Relaxed structures from a DFT study of the intrinsic stacking fault on (111) in a random fcc Cu0.917Ni0.083 alloy

They can include metastable forms and reference structures, such as a clean host or a free molecule. Learned potentials proposed many of the starting structures, and made any amorphous part.

The alloy (Cu66Ni6), relaxed in r2SCAN:
72
Lattice="7.5624 -4.3662 0 0 8.7323 0 -1.2604 0.7277 12.3647" pbc="T T T"
Cu 1.265 -0.719 1.035
Cu 3.779 -0.723 1.049
Cu 6.294 -0.718 1.046
Cu 2.531 1.448 1.037
Cu -0.004 1.458 1.044
Ni 5.044 1.452 1.049
Cu 1.262 3.638 1.045
Cu 3.788 3.624 1.043
Cu 6.298 3.629 1.045
Cu -0.005 5.823 1.045
Cu 5.032 -2.905 1.058
Cu 2.529 5.826 1.054
Ni 3.79 -2.174 3.123
Cu 6.285 -2.178 3.114
Cu 2.521 -0.007 3.106
Cu 5.035 -0.008 3.109
Cu 1.261 2.186 3.109
Cu 3.786 2.177 3.1
Cu 6.297 2.176 3.1
Cu 0.002 4.365 3.11
Cu 2.534 4.381 3.107
Cu 5.038 4.376 3.109
Cu 1.274 6.552 3.107
Cu -0.004 8.733 3.109
Cu 6.304 -3.626 5.176
Cu 2.531 -1.456 5.161
Ni 5.029 -1.455 5.15
Cu 1.255 0.731 5.173
Cu 3.782 0.724 5.167
Cu 6.292 0.71 5.169
Cu -0.016 2.902 5.175
Cu 2.522 2.913 5.162
Cu 5.045 2.914 5.164
Cu 1.26 5.09 5.166
Cu 3.791 5.114 5.162
Cu -0.002 7.27 5.162
Cu 5.058 -2.9 7.222
Cu 1.255 -0.718 7.225
Cu 3.785 -0.731 7.214
Cu 6.299 -0.749 7.221
Ni -0.003 1.457 7.234
Cu 2.507 1.456 7.227
Cu 5.039 1.457 7.226
Cu 1.254 3.626 7.224
Cu 3.783 3.643 7.221
Cu 6.311 3.649 7.224
Cu -0.001 5.817 7.225
Cu 2.519 5.822 7.224
Cu 3.796 -2.185 9.28
Ni 6.31 -2.187 9.269
Cu 0.003 0.019 9.282
Cu 2.521 0.001 9.288
Cu 5.048 -0.014 9.28
Cu 1.246 2.174 9.281
Cu 3.782 2.182 9.284
Cu 6.303 2.188 9.282
Cu -0.009 4.356 9.282
Cu 2.518 4.362 9.282
Cu 5.048 4.376 9.28
Cu 1.264 6.549 9.283
Cu 6.312 -3.633 11.333
Cu 5.05 -1.463 11.337
Cu 2.52 -1.444 11.346
Ni 1.264 0.724 11.343
Cu 6.302 0.729 11.346
Cu 0.002 2.896 11.334
Cu 2.518 2.896 11.348
Cu 1.258 5.095 11.345
Cu 3.78 5.095 11.346
Cu 0.004 7.29 11.34
Cu 3.771 0.732 11.351
Cu 5.032 2.907 11.351

The alloy (Cu66Ni6), relaxed in r2SCAN:
72
Lattice="7.5624 -4.3662 0 0 8.7323 0 0 -1.4554 12.3645" pbc="T T T"
Cu 6.297 -3.642 1.044
Cu 2.521 -1.449 1.03
Cu 5.053 -1.446 1.036
Cu 7.558 -1.447 1.034
Cu 1.265 0.723 1.028
Cu 3.787 0.724 1.029
Ni 6.298 0.73 1.036
Cu 2.52 2.91 1.035
Cu 5.045 2.91 1.046
Cu 7.556 2.904 1.036
Cu 1.249 5.096 1.038
Cu 3.79 5.09 1.044
Cu 7.545 -4.361 3.111
Cu 3.78 -2.189 3.103
Cu 6.296 -2.198 3.108
Cu 2.521 0.003 3.103
Cu 5.048 0.003 3.096
Cu 7.556 0.001 3.095
Cu 1.262 2.183 3.104
Cu 3.792 2.195 3.103
Cu 6.3 2.184 3.098
Cu 2.534 4.368 3.102
Ni 5.051 4.37 3.117
Cu 1.259 6.553 3.105
Ni 6.288 -3.641 5.154
Cu 2.511 -1.453 5.174
Cu 5.042 -1.462 5.164
Cu 7.552 -1.473 5.167
Cu 1.244 0.718 5.175
Cu 3.781 0.729 5.164
Cu 6.304 0.729 5.164
Cu 2.521 2.906 5.163
Cu 5.051 2.929 5.163
Cu 1.259 5.086 5.164
Cu 3.794 5.091 5.159
Cu 0 7.289 5.177
Cu 5.044 -2.913 7.215
Cu 7.559 -2.932 7.22
Ni 1.254 -0.727 7.237
Cu 3.766 -0.728 7.225
Cu 6.299 -0.727 7.224
Cu 2.513 1.444 7.223
Cu 5.042 1.46 7.221
Cu 1.258 3.633 7.222
Cu 3.778 3.639 7.224
Cu 6.317 3.649 7.222
Cu 0.008 5.831 7.225
Cu 2.516 5.832 7.223
Cu 3.781 -2.18 9.29
Cu 6.309 -2.195 9.278
Ni 0.007 -0.003 9.266
Cu 2.506 -0.01 9.281
Cu 5.043 -0.001 9.281
Cu 1.251 2.174 9.283
Cu 3.779 2.179 9.282
Cu 6.308 2.193 9.282
Cu 0.003 4.37 9.282
Cu 2.523 4.366 9.28
Cu 5.055 4.366 9.28
Cu 1.264 6.568 9.284
Cu 6.312 -3.645 11.328
Ni 2.53 -1.456 11.34
Cu 5.041 -1.455 11.345
Cu 7.557 -1.448 11.346
Cu 1.26 0.716 11.329
Cu 3.774 0.715 11.336
Cu 6.301 0.724 11.348
Cu 2.518 2.913 11.339
Cu 5.041 2.908 11.342
Cu 1.267 5.109 11.337
Cu 3.78 5.104 11.341
Cu 0.013 7.285 11.329

The alloy (Cu66Ni6), relaxed in r2SCAN:
72
Lattice="7.5624 -4.3662 0 0 8.7323 0 1.2604 0.7277 12.3641" pbc="T T T"
Cu 5.052 -1.454 1.038
Cu 7.559 -1.446 1.032
Cu 1.264 0.724 1.024
Cu 3.786 0.722 1.026
Ni 6.299 0.723 1.03
Cu 2.52 2.912 1.031
Cu 5.045 2.898 1.033
Cu 7.553 2.901 1.03
Cu 1.248 5.096 1.033
Cu 3.788 5.099 1.039
Cu 6.298 5.096 1.038
Cu 2.521 7.284 1.024
Cu 7.554 -2.903 3.101
Cu 3.79 -0.736 3.095
Cu 6.305 -0.731 3.094
Cu 2.524 1.455 3.096
Cu 5.048 1.45 3.084
Cu 7.555 1.454 3.088
Cu 1.257 3.633 3.104
Cu 3.783 3.649 3.095
Cu 6.297 3.653 3.096
Cu 2.529 5.823 3.092
Ni 5.042 5.825 3.093
Cu 1.26 8.007 3.094
Cu 5.051 -1.459 5.154
Ni 7.558 -1.45 5.162
Cu 1.259 0.742 5.169
Cu 3.771 0.735 5.169
Cu 6.302 0.717 5.159
Cu 2.509 2.905 5.172
Cu 5.043 2.911 5.159
Cu 7.564 2.91 5.159
Cu 1.257 5.08 5.163
Cu 3.791 5.097 5.152
Cu 6.303 5.109 5.155
Cu 2.519 7.276 5.158
Cu 7.578 -2.903 7.221
Cu 3.776 -0.714 7.223
Cu 6.303 -0.729 7.217
Ni 2.514 1.46 7.236
Cu 5.027 1.457 7.225
Cu 7.561 1.455 7.221
Cu 1.258 3.619 7.223
Cu 3.775 3.629 7.223
Cu 6.306 3.644 7.221
Cu 2.521 5.818 7.222
Cu 5.04 5.823 7.222
Cu 1.268 8.014 7.223
Cu 6.316 -2.184 9.276
Cu 2.522 0.02 9.28
Cu 5.04 0.003 9.29
Cu 7.569 -0.012 9.279
Ni 1.264 2.179 9.268
Cu 3.765 2.172 9.282
Cu 6.305 2.182 9.279
Cu 2.512 4.357 9.282
Cu 5.039 4.362 9.281
Cu 7.568 4.376 9.283
Cu 3.784 6.549 9.279
Cu 1.262 6.552 9.281
Cu 7.57 -1.463 11.328
Cu 5.041 -1.446 11.338
Cu 1.272 0.734 11.331
Ni 3.787 0.725 11.342
Cu 6.3 0.726 11.347
Cu 2.518 2.897 11.328
Cu 5.032 2.897 11.334
Cu 7.56 2.904 11.346
Cu 1.256 5.098 11.346
Cu 3.779 5.095 11.342
Cu 6.3 5.089 11.34
Cu 2.529 7.292 11.334

The alloy (Cu66Ni6), relaxed in r2SCAN:
72
Lattice="7.5624 -4.3662 0 0 8.7323 0 -1.2604 0.7277 12.3663" pbc="T T T"
Cu 5.051 -1.456 1.04
Cu 2.521 -1.447 1.02
Cu 1.263 0.727 1.026
Cu 3.787 0.721 1.023
Ni 6.3 0.721 1.033
Cu -0.001 2.921 1.029
Cu 2.521 2.913 1.028
Cu 5.046 2.897 1.031
Cu 1.25 5.098 1.033
Cu 3.789 5.1 1.038
Cu 6.298 5.095 1.038
Cu -0.01 7.268 1.028
Ni 5.052 -2.903 3.097
Cu 3.783 -0.737 3.091
Cu 6.297 -0.738 3.089
Cu 5.046 1.448 3.08
Cu -0.015 1.461 3.094
Cu 2.523 1.457 3.087
Cu 1.265 3.637 3.092
Cu 6.299 3.648 3.092
Cu 3.792 3.652 3.089
Cu -0.006 5.817 3.082
Cu 2.536 5.824 3.086
Cu 1.258 8.004 3.087
Cu 3.802 -2.188 5.145
Ni 6.303 -2.193 5.148
Cu 5.044 4.384 5.144
Cu 1.26 6.547 5.149
Cu -0.003 0.017 5.16
Cu 2.524 -0.003 5.153
Cu 5.051 -0.01 5.153
Cu 1.238 2.177 5.158
Cu 3.78 2.183 5.15
Cu 6.3 2.189 5.151
Cu -0.011 4.356 5.151
Cu 2.515 4.364 5.154
Cu 5.065 -2.903 7.217
Cu 6.306 -0.753 7.218
Cu 1.249 -0.712 7.219
Cu 3.774 -0.726 7.219
Ni -0.017 1.464 7.22
Cu 2.5 1.458 7.218
Cu 5.039 1.452 7.217
Cu 1.259 3.629 7.219
Cu 3.787 3.643 7.218
Cu 6.308 3.644 7.22
Cu -0.002 5.815 7.217
Cu 2.523 5.826 7.219
Cu 3.795 -2.184 9.279
Ni 6.308 -2.185 9.268
Cu 0 0.021 9.281
Cu 2.516 0.006 9.291
Cu 5.048 -0.011 9.279
Cu 1.243 2.174 9.282
Cu 3.781 2.181 9.279
Cu 6.304 2.186 9.283
Cu -0.009 4.358 9.282
Cu 2.519 4.363 9.281
Cu 5.046 4.376 9.284
Cu 1.261 6.55 9.278
Cu 6.314 -3.632 11.332
Cu 5.05 -1.462 11.33
Cu 2.52 -1.445 11.338
Ni 1.264 0.729 11.34
Cu 3.78 0.727 11.349
Cu 6.298 0.733 11.348
Cu -0.001 2.898 11.329
Cu 2.511 2.898 11.335
Cu 5.039 2.905 11.345
Cu 1.258 5.097 11.34
Cu 3.78 5.09 11.342
Cu 0.008 7.293 11.335

The alloy (Cu66Ni6), relaxed in r2SCAN:
72
Lattice="7.5624 -4.3662 0 0 8.7323 0 0 -1.4554 12.3644" pbc="T T T"
Cu 6.297 -3.635 1.041
Cu 5.05 -1.454 1.038
Cu 2.521 -1.447 1.023
Cu 7.56 -1.445 1.03
Cu 1.264 0.727 1.025
Cu 3.787 0.721 1.023
Ni 6.301 0.724 1.032
Cu 2.521 2.913 1.031
Cu 5.047 2.897 1.028
Cu 7.553 2.9 1.03
Cu 1.25 5.097 1.029
Cu 3.79 5.099 1.039
Ni 5.05 -2.901 3.099
Cu 7.547 -2.905 3.094
Cu 1.257 -0.726 3.088
Cu 3.781 -0.735 3.091
Cu 6.296 -0.735 3.088
Cu 2.522 1.457 3.09
Cu 5.045 1.45 3.079
Cu 7.557 1.451 3.082
Cu 1.264 3.639 3.091
Cu 6.299 3.648 3.091
Cu 3.793 3.653 3.09
Cu 2.534 5.823 3.088
Cu 3.795 -2.184 5.14
Ni 6.292 -2.185 5.132
Cu 5.044 -0.005 5.148
Cu 7.552 -0.015 5.145
Cu 3.782 2.186 5.145
Cu 6.303 2.187 5.147
Cu 5.05 4.386 5.139
Cu 1.257 6.546 5.144
Cu 0.002 0.013 5.156
Cu 2.514 0.004 5.154
Cu 1.245 2.175 5.154
Cu 2.518 4.363 5.15
Cu 6.32 -3.636 7.206
Cu 2.521 -1.451 7.208
Cu 5.051 -1.465 7.198
Cu 7.559 -1.468 7.199
Ni 1.256 0.717 7.221
Cu 3.766 0.724 7.21
Cu 6.3 0.73 7.213
Cu 2.509 2.897 7.21
Cu 5.038 2.914 7.207
Cu 1.255 5.096 7.208
Cu 3.78 5.092 7.209
Cu 0.006 7.295 7.217
Cu 3.775 -2.174 9.286
Cu 6.302 -2.19 9.273
Ni 0.004 0.006 9.266
Cu 2.502 -0.003 9.276
Cu 5.042 0 9.274
Cu 1.254 2.166 9.269
Cu 3.784 2.181 9.274
Cu 6.313 2.193 9.277
Cu 0.005 4.362 9.277
Cu 2.523 4.364 9.274
Cu 5.057 4.369 9.272
Cu 1.261 6.56 9.283
Cu 6.309 -3.646 11.329
Ni 2.525 -1.456 11.338
Cu 5.04 -1.456 11.347
Cu 7.558 -1.452 11.344
Cu 1.258 0.714 11.329
Cu 3.772 0.715 11.336
Cu 6.302 0.721 11.341
Cu 2.52 2.911 11.338
Cu 5.041 2.908 11.337
Cu 1.269 5.108 11.336
Cu 3.78 5.104 11.338
Cu 0.011 7.282 11.336

The alloy (Cu66Ni6), relaxed in r2SCAN:
72
Lattice="7.5624 -4.3662 0 0 8.7323 0 1.2604 0.7277 12.3656" pbc="T T T"
Cu 5.049 -1.453 1.039
Cu 7.558 -1.445 1.03
Cu 1.263 0.726 1.026
Cu 3.787 0.722 1.024
Ni 6.3 0.722 1.034
Cu 2.523 2.913 1.03
Cu 5.047 2.898 1.026
Cu 7.555 2.901 1.029
Cu 1.252 5.097 1.029
Cu 3.788 5.099 1.038
Cu 6.297 5.098 1.04
Cu 2.521 7.285 1.02
Cu 7.547 -2.905 3.094
Cu 3.78 -0.734 3.089
Cu 6.295 -0.736 3.09
Cu 5.046 1.45 3.079
Cu 7.557 1.45 3.08
Cu 2.521 1.458 3.089
Cu 1.266 3.638 3.091
Cu 6.299 3.648 3.09
Cu 3.793 3.654 3.089
Cu 2.533 5.824 3.087
Ni 5.051 5.833 3.096
Cu 1.257 8.006 3.089
Ni 6.29 -2.183 5.132
Cu 5.043 -0.004 5.148
Cu 7.552 -0.017 5.146
Cu 3.782 2.186 5.142
Cu 6.304 2.187 5.146
Cu 5.051 4.387 5.139
Cu 1.257 6.543 5.143
Cu 3.794 6.548 5.138
Cu 2.513 0.005 5.157
Cu 1.244 2.176 5.155
Cu 2.519 4.364 5.15
Cu 7.564 4.379 5.157
Cu 5.046 -1.46 7.192
Cu 7.559 -1.475 7.203
Ni 1.255 0.733 7.216
Cu 3.767 0.728 7.207
Cu 6.299 0.729 7.207
Cu 2.513 2.897 7.204
Cu 5.042 2.916 7.201
Cu 7.57 2.922 7.205
Cu 1.255 5.091 7.204
Cu 3.78 5.093 7.204
Cu 6.318 5.104 7.2
Cu 2.516 7.287 7.203
Ni 7.573 -2.915 9.253
Cu 3.787 -0.724 9.27
Cu 6.312 -0.74 9.265
Cu 2.514 1.444 9.269
Cu 5.037 1.45 9.274
Cu 7.562 1.46 9.268
Cu 1.256 3.63 9.268
Cu 3.778 3.635 9.267
Cu 6.305 3.648 9.264
Cu 2.522 5.821 9.266
Cu 5.059 5.821 9.264
Cu 1.256 8.021 9.261
Cu 7.561 -1.468 11.324
Cu 5.036 -1.445 11.331
Cu 1.261 0.732 11.33
Ni 3.78 0.729 11.336
Cu 6.299 0.726 11.343
Cu 2.526 2.9 11.333
Cu 5.037 2.9 11.332
Cu 7.565 2.9 11.34
Cu 1.254 5.095 11.341
Cu 3.784 5.093 11.333
Cu 6.31 5.095 11.326
Cu 2.527 7.289 11.331

The alloy (Cu66Ni6), relaxed in r2SCAN:
72
Lattice="7.5601 -4.3648 0 0 8.7296 0 -1.26 0.7275 12.3619" pbc="T T T"
Cu 3.784 -0.724 1.044
Cu 6.304 -0.719 1.046
Cu 2.515 1.459 1.049
Cu 5.057 1.46 1.036
Cu 3.776 3.638 1.047
Cu 6.307 3.618 1.038
Ni -0.008 5.821 1.038
Cu 2.503 5.816 1.044
Cu 5.041 5.817 1.044
Cu 1.258 7.988 1.047
Cu 0.006 1.453 1.053
Cu 1.251 3.638 1.053
Cu 6.313 -2.179 3.106
Cu 0.005 0.009 3.109
Cu 2.511 0.006 3.107
Cu 5.037 0.004 3.11
Ni 1.259 2.179 3.106
Cu 3.767 2.181 3.108
Cu 6.304 2.18 3.097
Cu 0.01 4.366 3.106
Cu 2.507 4.355 3.117
Cu 5.04 4.365 3.107
Cu 1.254 6.534 3.108
Cu 3.778 6.546 3.103
Cu 6.302 -3.636 5.167
Cu 5.038 -1.456 5.161
Cu 1.266 0.741 5.163
Cu 3.775 0.73 5.176
Cu 6.311 0.73 5.166
Cu 0.009 2.921 5.154
Cu 2.509 2.91 5.167
Cu 5.042 2.91 5.161
Ni 1.257 5.096 5.165
Cu 3.765 5.088 5.166
Cu 0.008 7.269 5.164
Cu 2.513 7.265 5.16
Cu 1.27 -0.708 7.219
Cu 3.774 -0.721 7.221
Cu 6.297 -0.728 7.219
Cu 0.019 1.46 7.223
Ni 2.529 1.465 7.232
Cu 5.025 1.457 7.229
Cu 1.263 3.639 7.211
Cu 3.775 3.62 7.229
Cu 6.303 3.64 7.222
Cu 0.003 5.822 7.219
Cu 2.513 5.816 7.213
Cu 5.04 5.815 7.223
Cu 6.302 -2.187 9.279
Cu 0 -0.001 9.281
Cu 2.529 0.021 9.27
Cu 5.039 0.006 9.282
Cu 1.282 2.184 9.272
Ni 3.782 2.185 9.275
Cu 6.281 2.184 9.283
Cu 5.031 4.344 9.286
Cu 0 4.365 9.278
Cu 2.523 4.361 9.28
Cu 3.779 6.546 9.276
Cu 1.258 6.554 9.278
Cu 2.518 -1.452 11.337
Cu 5.041 -1.452 11.342
Cu 1.256 0.725 11.341
Cu 3.784 0.742 11.33
Cu 6.3 0.741 11.35
Cu 0.004 2.907 11.34
Cu 2.543 2.903 11.332
Ni 5.043 2.897 11.339
Cu 1.263 5.089 11.342
Cu 3.787 5.082 11.344
Cu 6.29 5.082 11.341
Cu -0.022 7.27 11.346

The alloy (Cu66Ni6), relaxed in r2SCAN:
72
Lattice="7.5601 -4.3648 0 0 8.7296 0 0 -1.4549 12.3609" pbc="T T T"
Cu 6.302 -3.636 1.04
Cu 2.51 -1.458 1.043
Cu 5.038 -1.453 1.035
Cu 1.264 0.724 1.043
Cu 3.772 0.723 1.045
Cu 6.31 0.732 1.026
Cu 0.009 2.92 1.038
Cu 2.521 2.917 1.036
Cu 5.049 2.901 1.024
Cu 7.558 2.895 1.029
Ni 1.267 5.09 1.036
Cu 3.768 5.092 1.037
Cu 3.774 -2.177 3.102
Cu 6.298 -2.18 3.106
Cu 0.016 0 3.102
Ni 2.521 -0.007 3.104
Cu 5.03 0.002 3.102
Cu 1.27 2.175 3.108
Cu 3.769 2.175 3.112
Cu 6.3 2.185 3.099
Cu 0.003 4.371 3.094
Cu 2.511 4.356 3.102
Cu 5.039 4.362 3.099
Cu 1.268 6.545 3.096
Cu 6.3 -3.64 5.162
Cu 5.033 -1.452 5.174
Cu 2.527 -1.445 5.165
Cu 1.271 0.736 5.156
Cu 3.769 0.725 5.166
Cu 6.301 0.726 5.163
Cu 0.009 2.911 5.165
Ni 2.52 2.909 5.165
Cu 5.028 2.903 5.164
Cu 1.269 5.084 5.163
Cu 3.773 5.08 5.162
Cu 0.003 7.274 5.163
Cu 5.034 -2.902 7.218
Cu 7.559 -2.912 7.219
Cu 1.277 -0.723 7.22
Ni 3.79 -0.719 7.232
Cu 6.284 -0.725 7.232
Cu 5.033 1.438 7.228
Cu 2.523 1.454 7.213
Cu 1.264 3.638 7.216
Cu 3.774 3.633 7.212
Cu 6.3 3.632 7.223
Cu 0.003 5.821 7.221
Cu 2.53 5.837 7.221
Cu 3.789 -2.161 9.271
Cu 6.3 -2.177 9.281
Cu 0.001 -0.004 9.28
Cu 2.539 0.002 9.271
Ni 5.039 0.003 9.278
Cu 7.541 0.002 9.283
Cu 1.259 2.184 9.279
Cu 3.78 2.181 9.28
Cu 6.289 2.164 9.284
Cu 2.517 4.37 9.278
Cu 5.038 4.367 9.275
Cu 1.259 6.547 9.28
Cu 6.3 -3.633 11.339
Cu 2.518 -1.457 11.338
Cu 5.047 -1.435 11.326
Cu 1.262 0.723 11.334
Cu 3.797 0.724 11.326
Ni 6.291 0.724 11.322
Cu 0.002 2.922 11.345
Cu 2.515 2.913 11.343
Cu 5.043 2.906 11.337
Cu 7.55 2.895 11.335
Cu 1.245 5.086 11.341
Cu 3.778 5.098 11.333

The alloy (Cu66Ni6), relaxed in r2SCAN:
72
Lattice="7.5601 -4.3648 0 0 8.7296 0 1.26 0.7275 12.3619" pbc="T T T"
Cu 5.038 -1.45 1.027
Cu 7.569 -1.442 1.032
Cu 1.261 0.729 1.034
Cu 3.772 0.728 1.037
Cu 6.309 0.735 1.021
Cu 2.52 2.909 1.035
Cu 5.046 2.904 1.019
Cu 7.56 2.896 1.028
Ni 1.265 5.09 1.033
Cu 3.77 5.09 1.034
Cu 6.301 5.096 1.033
Cu 2.51 7.259 1.031
Cu 7.571 -2.908 3.094
Cu 3.771 -0.716 3.091
Cu 6.3 -0.727 3.09
Cu 7.568 1.449 3.084
Ni 2.519 1.456 3.087
Cu 5.03 1.455 3.093
Cu 1.269 3.636 3.085
Cu 3.78 3.633 3.098
Cu 6.299 3.634 3.093
Cu 2.523 5.81 3.096
Cu 5.034 5.818 3.101
Cu 1.264 8.012 3.094
Cu 2.522 2.912 5.148
Cu 5.035 -1.467 5.155
Cu 7.56 -1.454 5.158
Cu 1.27 0.731 5.153
Cu 3.78 0.736 5.156
Cu 6.292 0.734 5.169
Cu 5.034 2.91 5.168
Cu 7.56 2.912 5.158
Cu 1.268 5.094 5.162
Ni 3.778 5.09 5.161
Cu 6.29 5.088 5.162
Cu 2.53 7.263 5.16
Cu 7.561 -2.916 7.224
Cu 3.792 -0.711 7.22
Cu 6.295 -0.72 7.216
Cu 2.539 1.458 7.22
Ni 5.047 1.46 7.234
Cu 7.544 1.459 7.231
Cu 1.259 3.638 7.22
Cu 3.782 3.637 7.211
Cu 6.293 3.621 7.23
Cu 2.523 5.822 7.217
Cu 5.034 5.815 7.215
Cu 1.263 8.004 7.221
Cu 6.299 -2.182 9.277
Cu 2.521 -0.001 9.28
Cu 5.049 0.02 9.272
Cu 7.558 0.006 9.279
Cu 1.263 2.178 9.277
Cu 3.8 2.184 9.269
Ni 6.302 2.185 9.277
Cu 7.55 4.345 9.286
Cu 2.52 4.366 9.28
Cu 5.041 4.363 9.28
Cu 1.241 6.548 9.285
Cu 3.777 6.552 9.278
Cu 5.039 -1.45 11.332
Cu 7.563 -1.451 11.336
Cu 1.25 0.712 11.336
Cu 3.778 0.724 11.337
Cu 6.305 0.748 11.327
Cu 2.522 2.904 11.333
Cu 5.055 2.907 11.324
Ni 7.549 2.907 11.325
Cu 1.261 5.103 11.346
Cu 3.775 5.094 11.346
Cu 6.303 5.087 11.339
Cu 2.504 7.266 11.342

The alloy (Cu66Ni6), relaxed in r2SCAN:
72
Lattice="7.5601 -4.3648 0 0 8.7296 0 -1.26 0.7275 12.3606" pbc="T T T"
Cu 6.301 -3.634 1.033
Cu 5.04 -1.452 1.029
Cu 1.264 0.728 1.038
Cu 3.772 0.728 1.037
Cu 6.31 0.736 1.021
Cu 0.009 2.923 1.032
Cu 2.519 2.909 1.038
Cu 5.048 2.907 1.021
Ni 1.265 5.085 1.035
Cu 3.771 5.089 1.034
Cu 0.001 7.258 1.024
Cu 2.511 7.257 1.031
Cu 5.042 -2.91 3.09
Cu 1.266 -0.72 3.089
Cu 3.77 -0.72 3.088
Cu 6.3 -0.725 3.087
Cu 0.015 1.46 3.089
Ni 2.521 1.454 3.087
Cu 5.028 1.455 3.088
Cu 1.273 3.636 3.09
Cu 3.774 3.627 3.095
Cu 6.302 3.637 3.088
Cu 0.006 5.816 3.08
Cu 2.516 5.808 3.088
Cu 2.519 0.021 5.15
Cu 1.278 2.189 5.148
Cu 6.299 2.179 5.148
Cu 0.015 4.363 5.149
Ni 2.522 4.374 5.15
Cu 3.772 6.544 5.146
Cu 6.302 -2.183 5.151
Cu 5.043 0.001 5.151
Cu 3.76 2.186 5.151
Cu 5.023 4.361 5.151
Cu 1.268 6.544 5.15
Cu -0.003 8.73 5.152
Cu 5.042 -2.912 7.217
Cu 1.272 -0.715 7.216
Cu 3.774 -0.723 7.212
Cu 6.297 -0.724 7.214
Cu 0.02 1.459 7.216
Ni 2.529 1.458 7.23
Cu 5.02 1.464 7.224
Cu 1.269 3.633 7.206
Cu 3.768 3.623 7.218
Cu 6.302 3.641 7.215
Cu -0.003 5.823 7.215
Cu 2.52 5.807 7.208
Cu 6.301 -2.187 9.276
Cu 2.529 0.02 9.271
Cu 5.037 0.008 9.278
Cu 1.28 2.182 9.27
Ni 3.779 2.184 9.28
Cu 6.281 2.184 9.283
Cu 5.03 4.346 9.283
Cu -0.002 4.364 9.279
Cu 2.52 4.36 9.277
Cu 3.778 6.547 9.276
Cu 1.258 6.551 9.279
Cu 0 8.728 9.279
Cu 2.52 -1.451 11.332
Cu 5.042 -1.452 11.334
Cu 1.258 0.722 11.335
Cu 3.784 0.746 11.328
Cu 6.302 0.738 11.344
Cu 0.002 2.903 11.333
Cu 2.533 2.907 11.327
Ni 5.027 2.906 11.318
Cu 1.255 5.092 11.344
Cu 3.782 5.087 11.336
Cu 6.291 5.076 11.337
Cu -0.016 7.264 11.341

The alloy (Cu66Ni6), relaxed in r2SCAN:
72
Lattice="7.5601 -4.3648 0 0 8.7296 0 0 -1.4549 12.3611" pbc="T T T"
Cu 6.301 -3.634 1.031
Cu 2.511 -1.473 1.031
Cu 5.038 -1.452 1.027
Cu 1.263 0.727 1.038
Cu 3.772 0.727 1.036
Cu 6.31 0.736 1.02
Cu 0.007 2.923 1.032
Cu 2.519 2.908 1.037
Cu 5.046 2.907 1.022
Ni 1.263 5.084 1.035
Cu 3.77 5.087 1.032
Cu 0 7.259 1.021
Cu 5.041 -2.91 3.088
Cu 1.265 -0.721 3.09
Cu 3.772 -0.721 3.088
Cu 6.299 -0.725 3.088
Ni 2.521 1.45 3.085
Cu 0.015 1.459 3.088
Cu 5.028 1.453 3.087
Cu 1.273 3.636 3.09
Cu 3.772 3.626 3.096
Cu 6.301 3.637 3.086
Cu 0.005 5.817 3.077
Cu 2.516 5.806 3.088
Cu 3.775 -2.191 5.142
Cu 6.301 -2.181 5.148
Cu 0.001 0.001 5.146
Cu 2.526 0.013 5.145
Cu 1.273 2.191 5.135
Cu 3.768 2.182 5.144
Cu 6.303 2.18 5.142
Cu 0.013 4.367 5.143
Ni 2.523 4.368 5.148
Cu 5.026 4.361 5.145
Cu 1.269 6.54 5.145
Cu 5.036 0.003 5.154
Cu 6.299 -3.636 7.207
Cu 2.523 -1.441 7.206
Cu 5.034 -1.436 7.216
Cu 1.278 0.731 7.207
Ni 3.792 0.726 7.214
Cu 6.285 0.721 7.214
Cu 0.005 2.908 7.206
Cu 2.528 2.907 7.199
Cu 5.036 2.901 7.204
Cu 7.558 2.908 7.206
Cu 1.265 5.088 7.201
Cu 3.774 5.094 7.199
Cu 3.79 -2.172 9.273
Cu 6.294 -2.169 9.273
Cu 0.002 0 9.272
Cu 2.54 0.006 9.266
Ni 5.036 0.014 9.274
Cu 7.538 0.008 9.28
Cu 1.256 2.187 9.275
Cu 3.777 2.171 9.266
Cu 6.296 2.171 9.277
Cu 2.518 4.367 9.272
Cu 5.039 4.363 9.272
Cu 1.262 6.547 9.274
Cu 6.302 -3.634 11.334
Cu 2.518 -1.458 11.334
Cu 5.045 -1.435 11.331
Cu 1.26 0.721 11.336
Cu 3.793 0.725 11.327
Ni 6.286 0.724 11.322
Cu 0.001 2.921 11.341
Cu 2.514 2.91 11.345
Cu 5.041 2.903 11.332
Cu 7.551 2.894 11.337
Cu 1.244 5.082 11.342
Cu 3.779 5.094 11.333
